Relaxed structures from a DFT study of an adlayer of Cp on Co/Si-terminated CoSi(100)

They can include metastable forms and reference structures, such as a clean host or a free molecule. Learned potentials proposed many of the starting structures, and made any amorphous part.

A slab (C10Co64H10Si64), relaxed in rev-vdW-DF2 with the first 64 atoms held:
148
Lattice="12.4992 0 0 0 12.4992 0 0 0 25" pbc="T T F"
Co 0 2.219 6
Co 6.25 2.219 6
Co 3.125 5.344 6
Co 9.374 5.344 6
Co 0 8.469 6
Co 6.25 8.469 6
Co 3.125 11.594 6
Co 9.374 11.594 6
Si 0.983 0 6.055
Si 7.232 0 6.055
Si 4.107 3.125 6.055
Si 10.357 3.125 6.055
Si 0.983 6.25 6.055
Si 7.232 6.25 6.055
Si 4.107 9.374 6.055
Si 10.357 9.374 6.055
Si 4.687 0.58 6.874
Si 10.937 0.58 6.874
Co 2.468 1.562 6.929
Co 8.718 1.562 6.929
Si 1.562 3.704 6.874
Si 7.812 3.704 6.874
Co 5.593 4.687 6.929
Co 11.842 4.687 6.929
Si 4.687 6.829 6.874
Si 10.937 6.829 6.874
Co 2.468 7.812 6.929
Co 8.718 7.812 6.929
Si 1.562 9.954 6.874
Si 7.812 9.954 6.874
Co 5.593 10.937 6.929
Co 11.842 10.937 6.929
Co 4.687 2.468 8.21
Co 10.937 2.468 8.21
Co 1.562 5.593 8.21
Co 7.812 5.593 8.21
Co 4.687 8.718 8.21
Co 10.937 8.718 8.21
Co 1.562 11.842 8.21
Co 7.812 11.842 8.21
Si 0.58 1.562 8.264
Si 6.829 1.562 8.264
Si 3.704 4.687 8.264
Si 9.954 4.687 8.264
Si 0.58 7.812 8.264
Si 6.829 7.812 8.264
Si 3.704 10.937 8.264
Si 9.954 10.937 8.264
Co 5.344 0 9.139
Co 11.594 0 9.139
Si 3.125 0.983 9.084
Si 9.374 0.983 9.084
Co 2.219 3.125 9.139
Co 8.469 3.125 9.139
Si 0 4.107 9.084
Si 6.25 4.107 9.084
Co 5.344 6.25 9.139
Co 11.594 6.25 9.139
Si 3.125 7.232 9.084
Si 9.374 7.232 9.084
Co 2.219 9.374 9.139
Co 8.469 9.374 9.139
Si 0 10.357 9.084
Si 6.25 10.357 9.084
Co 0.021 2.233 10.43
Co 6.27 2.233 10.43
Co 3.14 5.342 10.417
Co 9.39 5.342 10.417
Co 0.01 8.467 10.423
Co 6.26 8.467 10.423
Co 3.139 11.591 10.425
Co 9.388 11.591 10.425
Si 4.115 3.13 10.497
Si 10.365 3.13 10.497
Si 0.977 6.242 10.495
Si 7.227 6.243 10.495
Si 4.108 9.371 10.486
Si 10.357 9.371 10.486
Si 0.985 12.496 10.491
Si 7.235 12.496 10.491
Si 4.705 0.568 11.3
Si 10.954 0.567 11.3
Co 2.496 1.525 11.305
Co 8.746 1.525 11.306
Si 1.58 3.687 11.3
Si 7.829 3.687 11.301
Si 4.702 6.816 11.326
Si 10.952 6.816 11.326
Co 2.469 7.787 11.297
Co 8.718 7.787 11.297
Si 1.566 9.944 11.301
Si 7.815 9.944 11.301
Co 5.61 10.91 11.309
Co 11.86 10.91 11.309
Co 5.605 4.671 11.377
Co 11.854 4.671 11.377
Co 4.758 2.476 12.603
Co 11.007 2.476 12.602
Co 1.591 5.585 12.6
Co 7.841 5.586 12.6
Co 4.716 8.745 12.595
Co 10.966 8.744 12.596
Co 1.616 11.862 12.61
Co 7.866 11.862 12.61
Si 0.622 1.558 12.848
Si 6.871 1.558 12.848
Si 3.729 4.679 12.811
Si 9.979 4.68 12.812
Si 3.738 10.915 12.844
Si 9.987 10.915 12.844
Si 0.592 7.78 12.86
Si 6.841 7.78 12.86
Co 2.277 3.047 13.371
Co 8.527 3.047 13.372
Si 3.18 7.205 13.433
Si 9.431 7.205 13.434
Co 2.202 9.327 13.408
Co 8.451 9.327 13.408
Co 5.355 12.44 13.404
Co 11.605 12.44 13.404
Si 3.246 0.932 13.458
Si 9.495 0.932 13.458
Co 5.324 6.208 13.525
Co 11.576 6.208 13.525
Si 0.096 10.307 13.466
Si 6.345 10.307 13.466
Si 0.137 4.013 13.61
Si 6.389 4.014 13.61
C 5.077 5.307 15.455
C 11.331 5.313 15.457
C 6.037 4.173 15.608
C 12.279 4.17 15.607
H 4.003 5.178 15.584
H 10.256 5.196 15.589
C 5.793 6.508 15.691
C 12.06 6.506 15.692
H 5.339 7.483 15.865
H 11.618 7.487 15.865
H 5.688 3.202 15.974
H 11.919 3.2 15.969
C 1.01 4.767 16.132
C 7.261 4.786 16.133
C 0.898 6.132 16.119
C 7.134 6.149 16.119
H 1.91 4.195 16.361
H 8.168 4.225 16.363
H 1.684 6.843 16.372
H 7.911 6.87 16.374

A slab (C10Co64H10Si64), relaxed in rev-vdW-DF2 with the first 64 atoms held:
148
Lattice="12.4992 0 0 0 12.4992 0 0 0 25" pbc="T T F"
Co 0 2.219 6
Co 6.25 2.219 6
Co 3.125 5.344 6
Co 9.374 5.344 6
Co 0 8.469 6
Co 6.25 8.469 6
Co 3.125 11.594 6
Co 9.374 11.594 6
Si 0.983 0 6.055
Si 7.232 0 6.055
Si 4.107 3.125 6.055
Si 10.357 3.125 6.055
Si 0.983 6.25 6.055
Si 7.232 6.25 6.055
Si 4.107 9.374 6.055
Si 10.357 9.374 6.055
Si 4.687 0.58 6.874
Si 10.937 0.58 6.874
Co 2.468 1.562 6.929
Co 8.718 1.562 6.929
Si 1.562 3.704 6.874
Si 7.812 3.704 6.874
Co 5.593 4.687 6.929
Co 11.842 4.687 6.929
Si 4.687 6.829 6.874
Si 10.937 6.829 6.874
Co 2.468 7.812 6.929
Co 8.718 7.812 6.929
Si 1.562 9.954 6.874
Si 7.812 9.954 6.874
Co 5.593 10.937 6.929
Co 11.842 10.937 6.929
Co 4.687 2.468 8.21
Co 10.937 2.468 8.21
Co 1.562 5.593 8.21
Co 7.812 5.593 8.21
Co 4.687 8.718 8.21
Co 10.937 8.718 8.21
Co 1.562 11.842 8.21
Co 7.812 11.842 8.21
Si 0.58 1.562 8.264
Si 6.829 1.562 8.264
Si 3.704 4.687 8.264
Si 9.954 4.687 8.264
Si 0.58 7.812 8.264
Si 6.829 7.812 8.264
Si 3.704 10.937 8.264
Si 9.954 10.937 8.264
Co 5.344 0 9.139
Co 11.594 0 9.139
Si 3.125 0.983 9.084
Si 9.374 0.983 9.084
Co 2.219 3.125 9.139
Co 8.469 3.125 9.139
Si 0 4.107 9.084
Si 6.25 4.107 9.084
Co 5.344 6.25 9.139
Co 11.594 6.25 9.139
Si 3.125 7.232 9.084
Si 9.374 7.232 9.084
Co 2.219 9.374 9.139
Co 8.469 9.374 9.139
Si 0 10.357 9.084
Si 6.25 10.357 9.084
Co 0.01 2.226 10.427
Co 6.264 2.215 10.421
Co 3.142 5.342 10.424
Co 9.387 5.346 10.419
Co 0.015 8.465 10.421
Co 6.26 8.475 10.427
Co 3.138 11.596 10.42
Co 9.392 11.592 10.424
Si 7.234 0.008 10.485
Si 4.109 3.114 10.49
Si 10.358 3.125 10.494
Si 7.233 6.246 10.495
Si 0.984 6.258 10.486
Si 4.109 9.375 10.494
Si 10.359 9.364 10.49
Si 0.983 12.496 10.495
Si 4.703 0.553 11.341
Si 10.944 0.573 11.307
Co 2.477 1.524 11.324
Co 8.735 1.538 11.306
Si 1.577 3.702 11.284
Si 7.814 3.692 11.298
Co 5.611 4.661 11.308
Co 11.85 4.681 11.337
Si 4.694 6.822 11.307
Si 10.953 6.803 11.341
Co 2.485 7.788 11.306
Co 8.726 7.774 11.324
Si 1.565 9.941 11.298
Si 7.827 9.952 11.284
Co 5.601 10.931 11.337
Co 11.861 10.911 11.308
Co 4.706 2.45 12.585
Co 10.981 2.489 12.616
Co 1.618 5.63 12.592
Co 7.863 5.604 12.612
Co 4.732 8.739 12.616
Co 10.955 8.699 12.585
Co 1.614 11.855 12.613
Co 7.868 11.879 12.592
Si 0.611 1.54 12.844
Si 3.747 4.671 12.847
Si 9.972 4.678 12.819
Si 6.86 7.79 12.844
Si 3.722 10.927 12.819
Si 9.997 10.921 12.847
Si 6.837 1.528 12.861
Si 0.587 7.778 12.861
Co 2.22 3.1 13.353
Co 8.453 3.071 13.397
Si 0.13 4.037 13.446
Co 5.339 6.195 13.412
Co 2.203 9.321 13.398
Co 8.47 9.349 13.353
Si 6.38 10.285 13.445
Co 11.589 12.445 13.412
Si 9.467 0.952 13.466
Si 6.332 4.046 13.458
Co 11.644 6.109 13.549
Si 3.217 7.202 13.466
Si 0.083 10.296 13.458
Co 5.395 12.357 13.549
Si 3.177 0.949 13.583
Si 9.425 7.197 13.582
C 10.702 5.967 15.453
C 4.453 12.215 15.452
C 3.338 0.713 15.576
H 10.547 4.904 15.637
C 9.581 6.957 15.575
H 4.291 11.153 15.635
C 5.671 0.41 15.672
C 11.915 6.67 15.673
H 0.38 6.204 15.877
H 6.632 12.437 15.876
H 2.373 0.398 15.989
H 8.616 6.636 15.984
C 5.347 1.772 16.052
C 3.989 1.939 16.052
C 11.582 8.03 16.052
C 10.223 8.188 16.052
H 3.459 2.872 16.25
H 9.686 9.117 16.248
H 6.085 2.541 16.28
H 12.314 8.804 16.279

A slab (C10Co64H10Si64), relaxed in rev-vdW-DF2 with the first 64 atoms held:
148
Lattice="12.4992 0 0 0 12.4992 0 0 0 25" pbc="T T F"
Co 0 2.219 6
Co 6.25 2.219 6
Co 3.125 5.344 6
Co 9.374 5.344 6
Co 0 8.469 6
Co 6.25 8.469 6
Co 3.125 11.594 6
Co 9.374 11.594 6
Si 0.983 0 6.055
Si 7.232 0 6.055
Si 4.107 3.125 6.055
Si 10.357 3.125 6.055
Si 0.983 6.25 6.055
Si 7.232 6.25 6.055
Si 4.107 9.374 6.055
Si 10.357 9.374 6.055
Si 4.687 0.58 6.874
Si 10.937 0.58 6.874
Co 2.468 1.562 6.929
Co 8.718 1.562 6.929
Si 1.562 3.704 6.874
Si 7.812 3.704 6.874
Co 5.593 4.687 6.929
Co 11.842 4.687 6.929
Si 4.687 6.829 6.874
Si 10.937 6.829 6.874
Co 2.468 7.812 6.929
Co 8.718 7.812 6.929
Si 1.562 9.954 6.874
Si 7.812 9.954 6.874
Co 5.593 10.937 6.929
Co 11.842 10.937 6.929
Co 4.687 2.468 8.21
Co 10.937 2.468 8.21
Co 1.562 5.593 8.21
Co 7.812 5.593 8.21
Co 4.687 8.718 8.21
Co 10.937 8.718 8.21
Co 1.562 11.842 8.21
Co 7.812 11.842 8.21
Si 0.58 1.562 8.264
Si 6.829 1.562 8.264
Si 3.704 4.687 8.264
Si 9.954 4.687 8.264
Si 0.58 7.812 8.264
Si 6.829 7.812 8.264
Si 3.704 10.937 8.264
Si 9.954 10.937 8.264
Co 5.344 0 9.139
Co 11.594 0 9.139
Si 3.125 0.983 9.084
Si 9.374 0.983 9.084
Co 2.219 3.125 9.139
Co 8.469 3.125 9.139
Si 0 4.107 9.084
Si 6.25 4.107 9.084
Co 5.344 6.25 9.139
Co 11.594 6.25 9.139
Si 3.125 7.232 9.084
Si 9.374 7.232 9.084
Co 2.219 9.374 9.139
Co 8.469 9.374 9.139
Si 0 10.357 9.084
Si 6.25 10.357 9.084
Co 0.015 2.229 10.429
Co 6.264 2.228 10.426
Co 3.148 5.347 10.423
Co 9.401 5.35 10.419
Co 0.012 8.464 10.421
Co 6.256 8.462 10.42
Co 3.133 11.59 10.424
Co 9.382 11.59 10.425
Si 0.982 0 10.496
Si 7.229 0.001 10.492
Si 4.115 3.129 10.491
Si 10.365 3.127 10.496
Si 0.986 6.257 10.483
Si 7.238 6.253 10.483
Si 4.102 9.363 10.498
Si 10.352 9.363 10.489
Si 4.691 0.573 11.304
Si 10.944 0.571 11.303
Co 2.488 1.536 11.311
Co 8.74 1.532 11.304
Si 1.584 3.689 11.3
Si 7.836 3.693 11.289
Co 5.618 4.685 11.333
Co 11.857 4.684 11.348
Si 4.699 6.81 11.334
Si 10.957 6.806 11.344
Co 2.475 7.778 11.326
Co 8.722 7.781 11.321
Si 1.561 9.948 11.29
Si 7.802 9.953 11.286
Co 5.595 10.913 11.304
Co 11.846 10.909 11.302
Co 4.743 2.498 12.608
Co 10.993 2.484 12.617
Co 1.617 5.604 12.575
Co 7.886 5.606 12.587
Co 4.697 8.696 12.606
Co 10.943 8.701 12.589
Co 1.604 11.869 12.617
Co 7.847 11.878 12.612
Si 6.867 1.546 12.848
Si 3.732 4.699 12.81
Si 9.99 4.682 12.828
Si 6.836 7.771 12.821
Si 9.977 10.912 12.848
Si 0.623 1.543 12.86
Si 0.58 7.774 12.851
Si 3.736 10.907 12.866
Co 2.24 3.073 13.413
Co 8.483 3.069 13.389
Si 6.386 4.04 13.446
Co 2.188 9.341 13.366
Co 8.424 9.358 13.359
Si 0.075 10.294 13.441
Si 6.315 10.306 13.447
Co 11.586 12.44 13.402
Co 5.335 12.452 13.405
Si 9.474 0.942 13.464
Si 3.229 0.95 13.469
Si 0.138 4.037 13.469
Co 5.393 6.133 13.55
Co 11.646 6.115 13.565
Si 3.161 7.185 13.614
Si 9.404 7.21 13.571
C 4.877 6.857 15.434
C 10.667 5.984 15.457
H 10.516 4.922 15.649
C 3.37 6.875 15.581
C 9.543 6.973 15.566
H 5.474 7.753 15.603
C 5.324 5.527 15.665
C 11.875 6.696 15.679
H 0.336 6.237 15.898
C 4.157 4.728 16.037
H 6.34 5.274 15.97
C 3.039 5.507 16.017
H 8.577 6.653 15.973
C 11.537 8.056 16.048
C 10.176 8.209 16.04
H 2.924 7.713 16.134
H 2.031 5.148 16.217
H 9.636 9.137 16.229
H 4.187 3.662 16.263
H 12.264 8.835 16.274

A slab (C15Co64H15Si64), relaxed in rev-vdW-DF2 with the first 64 atoms held:
158
Lattice="12.4992 0 0 0 12.4992 0 0 0 25" pbc="T T F"
Co 0 2.219 6
Co 6.25 2.219 6
Co 3.125 5.344 6
Co 9.374 5.344 6
Co 0 8.469 6
Co 6.25 8.469 6
Co 3.125 11.594 6
Co 9.374 11.594 6
Si 0.983 0 6.055
Si 7.232 0 6.055
Si 4.107 3.125 6.055
Si 10.357 3.125 6.055
Si 0.983 6.25 6.055
Si 7.232 6.25 6.055
Si 4.107 9.374 6.055
Si 10.357 9.374 6.055
Si 4.687 0.58 6.874
Si 10.937 0.58 6.874
Co 2.468 1.562 6.929
Co 8.718 1.562 6.929
Si 1.562 3.704 6.874
Si 7.812 3.704 6.874
Co 5.593 4.687 6.929
Co 11.842 4.687 6.929
Si 4.687 6.829 6.874
Si 10.937 6.829 6.874
Co 2.468 7.812 6.929
Co 8.718 7.812 6.929
Si 1.562 9.954 6.874
Si 7.812 9.954 6.874
Co 5.593 10.937 6.929
Co 11.842 10.937 6.929
Co 4.687 2.468 8.21
Co 10.937 2.468 8.21
Co 1.562 5.593 8.21
Co 7.812 5.593 8.21
Co 4.687 8.718 8.21
Co 10.937 8.718 8.21
Co 1.562 11.842 8.21
Co 7.812 11.842 8.21
Si 0.58 1.562 8.264
Si 6.829 1.562 8.264
Si 3.704 4.687 8.264
Si 9.954 4.687 8.264
Si 0.58 7.812 8.264
Si 6.829 7.812 8.264
Si 3.704 10.937 8.264
Si 9.954 10.937 8.264
Co 5.344 0 9.139
Co 11.594 0 9.139
Si 3.125 0.983 9.084
Si 9.374 0.983 9.084
Co 2.219 3.125 9.139
Co 8.469 3.125 9.139
Si 0 4.107 9.084
Si 6.25 4.107 9.084
Co 5.344 6.25 9.139
Co 11.594 6.25 9.139
Si 3.125 7.232 9.084
Si 9.374 7.232 9.084
Co 2.219 9.374 9.139
Co 8.469 9.374 9.139
Si 0 10.357 9.084
Si 6.25 10.357 9.084
Co 0.011 2.222 10.421
Co 6.261 2.213 10.418
Co 3.138 5.34 10.421
Co 9.386 5.347 10.418
Co 0.016 8.477 10.42
Co 6.261 8.479 10.425
Co 3.145 11.596 10.419
Co 9.399 11.6 10.42
Si 0.985 0.001 10.49
Si 7.237 0.009 10.488
Si 4.106 3.112 10.491
Si 10.355 3.115 10.492
Si 0.981 6.255 10.486
Si 7.232 6.251 10.495
Si 4.112 9.377 10.496
Si 10.362 9.368 10.492
Si 4.703 0.554 11.345
Co 2.473 1.523 11.321
Co 8.724 1.535 11.321
Si 1.569 3.697 11.282
Si 7.806 3.704 11.281
Co 5.604 4.664 11.301
Co 11.843 4.676 11.332
Si 4.693 6.822 11.304
Si 10.953 6.801 11.344
Co 2.486 7.778 11.3
Co 8.729 7.776 11.319
Si 1.579 9.935 11.296
Si 7.831 9.953 11.281
Co 5.611 10.935 11.34
Co 11.86 10.928 11.345
Si 10.955 0.553 11.35
Co 4.701 2.449 12.587
Co 10.947 2.445 12.589
Co 1.612 5.619 12.591
Co 7.864 5.627 12.611
Co 4.737 8.735 12.613
Co 10.959 8.693 12.584
Co 1.626 11.846 12.595
Co 7.883 11.877 12.592
Si 9.976 4.678 12.822
Si 3.733 10.926 12.828
Si 9.996 10.935 12.832
Si 0.585 1.514 12.856
Si 6.833 1.53 12.857
Si 3.74 4.665 12.854
Si 0.593 7.767 12.869
Si 6.866 7.797 12.853
Co 2.202 3.095 13.346
Co 8.435 3.114 13.35
Co 8.479 9.35 13.346
Si 0.102 4.004 13.437
Si 6.329 4.055 13.443
Co 5.339 6.195 13.406
Co 2.227 9.303 13.388
Si 6.392 10.284 13.446
Co 11.65 6.1 13.548
Si 3.22 7.188 13.46
Si 0.12 10.245 13.458
Si 3.164 0.96 13.58
Si 9.408 0.978 13.586
Si 9.431 7.203 13.586
Co 5.401 12.348 13.558
Co 11.663 12.342 13.562
C 10.719 5.95 15.444
C 4.424 12.193 15.442
C 10.693 12.183 15.438
C 3.344 0.729 15.57
C 9.591 0.694 15.573
H 10.571 4.885 15.623
C 9.595 6.935 15.581
H 4.226 11.136 15.62
H 10.521 11.122 15.619
C 5.665 0.344 15.67
C 11.92 0.359 15.67
C 11.932 6.655 15.667
H 0.398 6.191 15.867
H 6.594 12.323 15.898
H 0.361 12.358 15.895
H 2.384 0.444 16.014
H 8.633 0.384 16.003
H 8.63 6.607 15.985
C 5.389 1.716 16.058
C 11.613 1.72 16.077
C 4.04 1.932 16.051
C 10.258 1.902 16.078
C 11.594 8.009 16.069
C 10.234 8.158 16.078
H 3.544 2.885 16.245
H 6.153 2.458 16.29
H 12.36 2.475 16.326
H 9.732 2.831 16.303
H 12.326 8.779 16.312
H 9.686 9.074 16.305

A slab (C15Co64H15Si64), relaxed in rev-vdW-DF2 with the first 64 atoms held:
158
Lattice="12.4992 0 0 0 12.4992 0 0 0 25" pbc="T T F"
Co 0 2.219 6
Co 6.25 2.219 6
Co 3.125 5.344 6
Co 9.374 5.344 6
Co 0 8.469 6
Co 6.25 8.469 6
Co 3.125 11.594 6
Co 9.374 11.594 6
Si 0.983 0 6.055
Si 7.232 0 6.055
Si 4.107 3.125 6.055
Si 10.357 3.125 6.055
Si 0.983 6.25 6.055
Si 7.232 6.25 6.055
Si 4.107 9.374 6.055
Si 10.357 9.374 6.055
Si 4.687 0.58 6.874
Si 10.937 0.58 6.874
Co 2.468 1.562 6.929
Co 8.718 1.562 6.929
Si 1.562 3.704 6.874
Si 7.812 3.704 6.874
Co 5.593 4.687 6.929
Co 11.842 4.687 6.929
Si 4.687 6.829 6.874
Si 10.937 6.829 6.874
Co 2.468 7.812 6.929
Co 8.718 7.812 6.929
Si 1.562 9.954 6.874
Si 7.812 9.954 6.874
Co 5.593 10.937 6.929
Co 11.842 10.937 6.929
Co 4.687 2.468 8.21
Co 10.937 2.468 8.21
Co 1.562 5.593 8.21
Co 7.812 5.593 8.21
Co 4.687 8.718 8.21
Co 10.937 8.718 8.21
Co 1.562 11.842 8.21
Co 7.812 11.842 8.21
Si 0.58 1.562 8.264
Si 6.829 1.562 8.264
Si 3.704 4.687 8.264
Si 9.954 4.687 8.264
Si 0.58 7.812 8.264
Si 6.829 7.812 8.264
Si 3.704 10.937 8.264
Si 9.954 10.937 8.264
Co 5.344 0 9.139
Co 11.594 0 9.139
Si 3.125 0.983 9.084
Si 9.374 0.983 9.084
Co 2.219 3.125 9.139
Co 8.469 3.125 9.139
Si 0 4.107 9.084
Si 6.25 4.107 9.084
Co 5.344 6.25 9.139
Co 11.594 6.25 9.139
Si 3.125 7.232 9.084
Si 9.374 7.232 9.084
Co 2.219 9.374 9.139
Co 8.469 9.374 9.139
Si 0 10.357 9.084
Si 6.25 10.357 9.084
Co 0.016 2.225 10.422
Co 6.261 2.227 10.425
Co 3.143 5.344 10.421
Co 9.401 5.35 10.417
Co 0.013 8.474 10.422
Co 6.257 8.464 10.418
Co 3.138 11.59 10.421
Co 9.386 11.597 10.419
Si 0.982 0.004 10.49
Si 7.231 0.001 10.495
Si 4.112 3.127 10.491
Si 10.362 3.117 10.492
Si 0.983 6.253 10.484
Si 7.237 6.257 10.482
Si 4.105 9.364 10.498
Si 10.355 9.366 10.491
Si 4.691 0.573 11.306
Si 10.954 0.551 11.345
Co 2.485 1.532 11.307
Co 8.73 1.526 11.32
Si 1.576 3.681 11.3
Si 7.831 3.702 11.276
Co 5.611 4.688 11.326
Co 11.85 4.678 11.344
Si 4.696 6.808 11.333
Si 10.956 6.804 11.347
Co 2.476 7.768 11.322
Co 8.724 7.784 11.317
Si 1.574 9.941 11.288
Si 7.804 9.954 11.284
Co 5.603 10.916 11.304
Co 11.844 10.924 11.335
Co 10.958 2.443 12.587
Co 4.735 2.499 12.608
Co 1.608 5.591 12.576
Co 7.884 5.625 12.584
Co 4.702 8.695 12.602
Co 10.946 8.696 12.589
Co 1.615 11.859 12.596
Co 7.861 11.876 12.611
Si 6.862 1.55 12.848
Si 3.723 4.691 12.814
Si 9.994 4.683 12.833
Si 6.84 7.778 12.826
Si 9.973 10.926 12.821
Si 0.595 1.517 12.871
Si 0.585 7.764 12.858
Si 3.744 10.907 12.868
Co 8.469 3.105 13.347
Co 2.224 3.061 13.407
Si 6.38 4.048 13.429
Co 2.21 9.325 13.359
Co 8.431 9.359 13.355
Si 0.106 10.25 13.438
Si 6.325 10.31 13.448
Co 5.336 12.452 13.408
Si 3.222 0.948 13.465
Si 0.11 4.005 13.461
Co 5.388 6.134 13.546
Si 9.425 0.954 13.584
Co 11.651 6.109 13.564
Si 3.165 7.171 13.611
Si 9.405 7.213 13.572
Co 11.65 12.348 13.55
C 4.871 6.855 15.431
C 10.717 12.198 15.446
C 10.686 5.967 15.452
C 9.586 0.678 15.578
H 10.562 4.902 15.644
C 3.365 6.868 15.581
C 9.54 6.929 15.566
H 5.466 7.753 15.601
H 10.575 11.133 15.627
C 11.925 0.414 15.669
C 5.323 5.525 15.659
C 11.878 6.707 15.676
H 0.35 6.27 15.893
H 0.394 12.456 15.871
H 8.622 0.343 15.978
C 4.159 4.722 16.031
H 6.34 5.276 15.962
C 3.039 5.499 16.016
H 8.576 6.583 15.958
C 11.576 1.765 16.069
C 10.215 1.906 16.076
H 2.914 7.704 16.134
C 11.506 8.055 16.063
C 10.141 8.171 16.063
H 2.031 5.137 16.211
H 12.302 2.542 16.311
H 9.66 2.819 16.298
H 4.192 3.655 16.252
H 12.216 8.847 16.303
H 9.569 9.075 16.277

A slab (C15Co64H15Si64), relaxed in rev-vdW-DF2 with the first 64 atoms held:
158
Lattice="12.4992 0 0 0 12.4992 0 0 0 25" pbc="T T F"
Co 0 2.219 6
Co 6.25 2.219 6
Co 3.125 5.344 6
Co 9.374 5.344 6
Co 0 8.469 6
Co 6.25 8.469 6
Co 3.125 11.594 6
Co 9.374 11.594 6
Si 0.983 0 6.055
Si 7.232 0 6.055
Si 4.107 3.125 6.055
Si 10.357 3.125 6.055
Si 0.983 6.25 6.055
Si 7.232 6.25 6.055
Si 4.107 9.374 6.055
Si 10.357 9.374 6.055
Si 4.687 0.58 6.874
Si 10.937 0.58 6.874
Co 2.468 1.562 6.929
Co 8.718 1.562 6.929
Si 1.562 3.704 6.874
Si 7.812 3.704 6.874
Co 5.593 4.687 6.929
Co 11.842 4.687 6.929
Si 4.687 6.829 6.874
Si 10.937 6.829 6.874
Co 2.468 7.812 6.929
Co 8.718 7.812 6.929
Si 1.562 9.954 6.874
Si 7.812 9.954 6.874
Co 5.593 10.937 6.929
Co 11.842 10.937 6.929
Co 4.687 2.468 8.21
Co 10.937 2.468 8.21
Co 1.562 5.593 8.21
Co 7.812 5.593 8.21
Co 4.687 8.718 8.21
Co 10.937 8.718 8.21
Co 1.562 11.842 8.21
Co 7.812 11.842 8.21
Si 0.58 1.562 8.264
Si 6.829 1.562 8.264
Si 3.704 4.687 8.264
Si 9.954 4.687 8.264
Si 0.58 7.812 8.264
Si 6.829 7.812 8.264
Si 3.704 10.937 8.264
Si 9.954 10.937 8.264
Co 5.344 0 9.139
Co 11.594 0 9.139
Si 3.125 0.983 9.084
Si 9.374 0.983 9.084
Co 2.219 3.125 9.139
Co 8.469 3.125 9.139
Si 0 4.107 9.084
Si 6.25 4.107 9.084
Co 5.344 6.25 9.139
Co 11.594 6.25 9.139
Si 3.125 7.232 9.084
Si 9.374 7.232 9.084
Co 2.219 9.374 9.139
Co 8.469 9.374 9.139
Si 0 10.357 9.084
Si 6.25 10.357 9.084
Co 0.022 2.232 10.427
Co 6.265 2.232 10.428
Co 3.139 5.34 10.417
Co 9.392 5.345 10.415
Co 0.013 8.48 10.428
Co 6.265 8.468 10.42
Co 3.137 11.589 10.418
Co 9.391 11.594 10.421
Si 4.111 3.126 10.499
Si 10.367 3.132 10.487
Si 0.975 6.238 10.495
Si 7.229 6.243 10.495
Si 4.11 9.371 10.484
Si 10.362 9.378 10.491
Si 0.979 12.49 10.495
Si 7.234 12.494 10.491
Si 4.699 0.562 11.3
Si 10.97 0.566 11.328
Co 2.488 1.515 11.307
Co 8.737 1.53 11.292
Si 1.574 3.68 11.303
Si 7.826 3.689 11.296
Si 4.712 6.81 11.321
Si 10.955 6.817 11.332
Co 2.475 7.771 11.295
Co 8.723 7.789 11.295
Si 1.57 9.931 11.301
Si 7.818 9.946 11.298
Co 5.612 10.909 11.307
Co 5.604 4.666 11.375
Co 11.854 4.676 11.372
Co 11.851 10.921 11.371
Co 4.749 2.466 12.602
Co 10.997 2.494 12.582
Co 1.591 5.578 12.602
Co 7.844 5.584 12.598
Co 4.735 8.738 12.585
Co 10.972 8.741 12.594
Co 1.586 11.82 12.598
Co 7.871 11.869 12.615
Si 6.866 1.56 12.849
Si 3.729 4.665 12.815
Si 9.982 4.681 12.819
Si 3.732 10.917 12.845
Si 9.988 10.913 12.821
Si 0.601 1.536 12.858
Si 0.585 7.788 12.855
Si 6.854 7.779 12.866
Si 9.475 0.96 13.423
Co 2.268 3.034 13.368
Co 8.52 3.056 13.368
Si 3.204 7.178 13.418
Si 9.434 7.212 13.434
Co 2.262 9.287 13.372
Co 8.454 9.332 13.4
Co 5.35 12.437 13.403
Si 3.227 0.913 13.454
Co 5.337 6.199 13.519
Co 11.576 6.199 13.535
Si 6.353 10.306 13.46
Co 11.585 12.44 13.534
Si 0.137 4.001 13.616
Si 6.385 4.008 13.608
Si 0.129 10.242 13.614
C 5.087 5.313 15.452
C 11.316 5.274 15.454
C 11.326 11.509 15.452
C 6.029 4.164 15.604
C 12.315 4.176 15.618
H 10.246 5.108 15.573
H 4.011 5.202 15.588
C 12.34 10.422 15.611
H 10.26 11.327 15.583
C 11.982 0.245 15.684
C 5.822 6.502 15.684
C 11.985 6.5 15.691
H 11.467 1.183 15.883
H 11.481 7.446 15.881
H 5.386 7.485 15.858
H 5.663 3.196 15.967
H 11.997 3.208 16.016
H 12.035 9.457 16.027
C 1.016 4.836 16.142
C 7.261 4.756 16.133
C 7.157 6.121 16.116
C 0.838 6.193 16.127
C 1.041 11.1 16.116
C 0.844 12.453 16.105
H 1.592 0.711 16.343
H 1.985 10.594 16.324
H 8.158 4.179 16.364
H 1.943 4.31 16.376
H 7.947 6.828 16.368
H 1.59 6.941 16.38
